Relaxed crystal structures

Ca2Tm2Cu5O10 (P21/c), relaxed in r2SCAN+U:
{"group": "P2_1/c", "cell": {"a": 5.44, "b": 6.105, "c": 14.113, "beta": 104.48}, "sites": [["Tm", "4e", 0.4967, 0.2504, 0.0605], ["Ca", "4e", 0.5039, 0.2522, 0.3127], ["Cu", "2a", 0, 0, 0], ["Cu", "4e", 0.0019, 0.9953, 0.2003], ["Cu", "4e", 0.0034, 0.9874, 0.3997], ["O", "4e", 0.2417, 0.0561, 0.1238], ["O", "4e", 0.2609, 0.9418, 0.3238], ["O", "4e", 0.2593, 0.9414, 0.525], ["O", "4e", 0.2351, 0.0017, 0.7229], ["O", "4e", 0.2664, 0.0575, 0.9273]]}

CuTa2O6 (Pbcn), relaxed in r2SCAN+U:
{"group": "Pbcn", "cell": {"a": 14.134, "b": 5.609, "c": 5.134}, "sites": [["Cu", "4c", 0, 0.166, 0.25], ["Ta", "8d", 0.1596, 0.3196, 0.7183], ["O", "8d", 0.0928, 0.3995, 0.3958], ["O", "8d", 0.0842, 0.0928, 0.8519], ["O", "8d", 0.259, 0.1307, 0.5428]]}

CuTa2O6 (Pmmm), relaxed in r2SCAN+U:
{"group": "Pmmm", "cell": {"a": 7.489, "b": 7.522, "c": 7.555}, "sites": [["Cu", "1a", 0, 0, 0], ["Cu", "1b", 0.5, 0, 0], ["Cu", "1c", 0, 0, 0.5], ["Cu", "1f", 0.5, 0.5, 0], ["Ta", "8A", 0.2521, 0.255, 0.2536], ["O", "4u", 0, 0.1879, 0.1826], ["O", "4v", 0.5, 0.2875, 0.3095], ["O", "4w", 0.3109, 0, 0.1832], ["O", "4x", 0.1952, 0.5, 0.2928], ["O", "4y", 0.3127, 0.3155, 0], ["O", "4z", 0.1879, 0.1815, 0.5]]}

Ca2CuTeO6 (P21/c), relaxed in r2SCAN+U:
{"group": "P2_1/n", "cell": {"a": 5.52, "b": 5.715, "c": 7.453, "beta": 90.1}, "sites": [["Ca", "4e", 0.991, 0.0579, 0.2498], ["Cu", "2c", 0, 0.5, 0], ["Te", "2b", 0.5, 0, 0], ["O", "4e", 0.0948, 0.4655, 0.2496], ["O", "4e", 0.6784, 0.2818, 0.0498], ["O", "4e", 0.2141, 0.1817, 0.9543]]}

Ca2CuTeO6 (P-1), relaxed in r2SCAN+U:
{"group": "P-1", "cell": {"a": 5.557, "b": 5.75, "c": 7.472, "alpha": 89.83, "beta": 89.8, "gamma": 96.56}, "sites": [["Ca", "2i", 1.006, 0.0572, 0.2485], ["Ca", "2i", 0.4815, 0.4418, 0.7497], ["Cu", "1c", 0, 0.5, 0], ["Cu", "1f", 0.5, 0, 0.5], ["Te", "1d", 0.5, 0, 0], ["Te", "1g", 0, 0.5, 0.5], ["O", "2i", 0.0978, 0.464, 0.2524], ["O", "2i", 0.595, 0.0395, 0.7512], ["O", "2i", 0.6898, 0.2983, 0.0492], ["O", "2i", 0.1589, 0.2314, 0.5538], ["O", "2i", 0.2281, 0.1668, 0.958], ["O", "2i", 0.6955, 0.309, 0.4526]]}

Ca2CuWO6 (P-1), relaxed in r2SCAN+U:
{"group": "P-1", "cell": {"a": 5.495, "b": 5.723, "c": 7.474, "alpha": 89.75, "beta": 89.82, "gamma": 95.68}, "sites": [["Ca", "2i", 0.0051, 0.0593, 0.2472], ["Ca", "2i", 0.4804, 0.4403, 0.7493], ["Cu", "1c", 0, 0.5, 0], ["Cu", "1f", 0.5, 0, 0.5], ["W", "1d", 0.5, 0, 0], ["W", "1g", 0, 0.5, 0.5], ["O", "2i", 0.0952, 0.4667, 0.2527], ["O", "2i", 0.5895, 0.0332, 0.7515], ["O", "2i", 0.6906, 0.2956, 0.0473], ["O", "2i", 0.1592, 0.229, 0.5555], ["O", "2i", 0.2237, 0.167, 0.9569], ["O", "2i", 0.6974, 0.309, 0.4544]]}

Ca2CuOsO6 (P-1), relaxed in r2SCAN+U:
{"group": "P-1", "cell": {"a": 5.453, "b": 5.765, "c": 7.391, "alpha": 89.86, "beta": 89.59, "gamma": 95.89}, "sites": [["Ca", "2i", 0.0007, 0.0666, 0.2497], ["Ca", "2i", 0.4748, 0.4344, 0.7496], ["Cu", "1c", 0, 0.5, 0], ["Cu", "1f", 0.5, 0, 0.5], ["Os", "1d", 0.5, 0, 0], ["Os", "1g", 0, 0.5, 0.5], ["O", "2i", 0.1023, 0.4701, 0.2534], ["O", "2i", 0.5971, 0.0407, 0.7524], ["O", "2i", 0.6876, 0.2959, 0.0532], ["O", "2i", 0.1573, 0.2261, 0.5553], ["O", "2i", 0.2232, 0.1678, 0.9556], ["O", "2i", 0.6972, 0.3094, 0.4491]]}

La2Cu2O5 (C2/c), relaxed in r2SCAN+U:
{"group": "C2/c", "cell": {"a": 13.876, "b": 3.754, "c": 28.014, "beta": 105.97}, "sites": [["La", "8f", 0.1185, 0.5053, 0.9816], ["La", "8f", 0.2671, 0.4818, 0.114], ["La", "8f", 0.0272, 0.5322, 0.1518], ["Cu", "8f", 0.0758, 0.0043, 0.0693], ["Cu", "8f", 0.2243, 0.0314, 0.2106], ["Cu", "8f", 0.904, 0.1397, 0.2201], ["O", "4a", 0, 0, 0], ["O", "8f", 0.0765, 0.5037, 0.0691], ["O", "8f", 0.1514, 0.0185, 0.1403], ["O", "8f", 0.2563, 0.5334, 0.2156], ["O", "8f", 0.2289, 0.9949, 0.0417], ["O", "8f", 0.9156, 0.9757, 0.0875], ["O", "8f", 0.365, 0.9619, 0.1631], ["O", "8f", 0.0371, 0.0419, 0.2107]]}

Ca2CuWO6 (P-1), relaxed in r2SCANh:
{"group": "P-1", "cell": {"a": 5.485, "b": 5.708, "c": 7.45, "alpha": 89.73, "beta": 89.86, "gamma": 95.86}, "sites": [["Ca", "2i", 0.0057, 0.0588, 0.2472], ["Ca", "2i", 0.4807, 0.4412, 0.7493], ["Cu", "1c", 0, 0.5, 0], ["Cu", "1f", 0.5, 0, 0.5], ["W", "1d", 0.5, 0, 0], ["W", "1g", 0, 0.5, 0.5], ["O", "2i", 0.0932, 0.4677, 0.2524], ["O", "2i", 0.5873, 0.0319, 0.7512], ["O", "2i", 0.6922, 0.2954, 0.0462], ["O", "2i", 0.1594, 0.2297, 0.5548], ["O", "2i", 0.2248, 0.1672, 0.9575], ["O", "2i", 0.6977, 0.3078, 0.4553]]}
